FrK2Ag3Sb2 (R-3m)

FrK2Ag3Sb2 was built from FrRb2Ag3Sb2 (R-3m; itself a constructed crystal) by replacing Rb by K.

Structure relaxed by PBEsol in the program VASP. Relaxed separately: the hybrid HSE06 (VASP), the machine-learned potential PET-MAD-S 1.6 and r2SCAN (VASP).

Computing times, on virtual CPUs of a shared AMD EPYC server
Method | k-points | One run
PBEsol (VASP) | 5×5×5 | 2.5 min on 1 CPU
r2SCAN (VASP) | 5×5×5 | 3.5 min on 2 CPUs
DD-PBE0 (VASP) | 3×3×3 | 2.4 min on 12 CPUs
HSE06 (VASP) | 3×3×3 | 4.2 min on 16 CPUs
PET-MAD-S 1.6 | n/a | under 1 s on 1 CPU
One run is the wall time to compute the 8-atom cell from scratch, at fixed geometry with those k-points, plus any analysis of its bands, orbitals and charges, which differs between methods. One run of DD-PBE0 (VASP) leaves out the run for its permittivity. Semilocal runs correct the energies, forces and stresses of HSE06 (VASP) for a coarse k-mesh, and a single run's time leaves them out.

Spin-orbit coupling is left out of the properties listed below, though the crystal holds Sb. The HSE06 k-mesh is coarse, which can put its gap about 0.05 eV off.

The crystal is trigonal (R-3m). Its primitive cell in fractional coordinates:
a, b, c = 6.215, 6.215, 8.413 Å; α, β, γ = 90°, 111.68°, 120°
K 0.8291 0.4146 0.2437
K 0.1709 0.5854 0.7563
Ag 0.5 0.5 0.5
Ag 0 0 0.5
Ag 0.5 0 0.5
Sb 0.5089 0.2545 0.7634
Sb 0.4911 0.7455 0.2366
Fr 0 0 0

Band gap (eV): PBEsol gives 0.97, HSE06 gives 1.67, r2SCAN gives 1.36
Formation energy (eV/atom): PBEsol gives −0.315, HSE06 gives −0.411, PET-MAD-S 1.6 gives −0.419, r2SCAN gives −0.433
Volume per atom (Å³): PBEsol gives 31.81, HSE06 gives 34.17, PET-MAD-S 1.6 gives 33.75, r2SCAN gives 33.36
Bulk modulus (GPa): PBEsol gives 21, PET-MAD-S 1.6 gives 20, r2SCAN gives 21
Harmonic-mean electron mass (m_e): PBEsol gives 0.218, r2SCAN gives 0.270
Shear modulus (GPa): PBEsol gives 12, PET-MAD-S 1.6 gives 10, r2SCAN gives 12

In PBEsol the gap is nearly direct; the valence edge is mainly Sb p; the conduction edge is mainly Ag p.

At 0 K, PBEsol finds no imaginary vibration at the zone centre.